Crystal record: Rb2K2MgP2 (R-3m)

This crystal was derived from Rb2K2CdP2 (R-3m; itself a constructed crystal) by replacing Cd by Mg.

Method
The geometry is from PBEsol (VASP, 450 eV cutoff) under symmetry constraints. Single-point runs followed with the hybrid HSE06 (Quantum ESPRESSO). Values from the machine-learned potential PET-OMat-S follow a separate relaxation.

Computing times, on virtual CPUs of a shared Intel Xeon server
Method | k-points | One run
PBEsol (VASP) | 5×5×5 | not given
r2SCAN (VASP) | 5×5×5 | not given
M06-2X (VASP) | 3×3×3 | not given
HSE06 (Quantum ESPRESSO) | 3×3×3 | 13 min on 8 CPUs
PET-OMat-S | n/a | under 1 s on 1 CPU
One run is the wall time to compute the 7-atom cell from scratch, at fixed geometry with those k-points, plus any analysis of its bands, orbitals and charges, which differs between methods.

The formation energy's elemental references include orthorhombic P.

Structure
{"space_group": "R-3m (No. 166, hexagonal axes)", "abc_angstrom": [5.849, 5.849, 26.737], "angles": [90, 90, 120], "sites": [["P", "6c", 0, 0, 0.0893], ["K", "6c", 0, 0, 0.2086], ["Rb", "6c", 0, 0, 0.3978], ["Mg", "3a", 0, 0, 0]]}

Properties
Property | Method and value
Band gap (eV) | PBEsol gives 0.45, HSE06 gives 1.06
Formation energy (eV/atom) | PBEsol gives −0.302, PET-OMat-S gives −0.326
Volume per atom (Å³) | PBEsol gives 37.72, PET-OMat-S gives 39.60
Bulk modulus (GPa) | PBEsol gives 15, PET-OMat-S gives 14
Harmonic-mean electron mass (m_e) | PBEsol gives 0.209
Harmonic-mean hole mass (m_e) | PBEsol gives 2.10

In PBEsol the gap is indirect; the valence edge is mainly P p. M06-2X typically makes a semiconductor's gap 2.3 eV too wide. The hybrid M06-2X in the program VASP disagrees on the band gap, giving 2.54 eV.

Stability
At 0 K, PBEsol finds no imaginary vibration at the zone centre.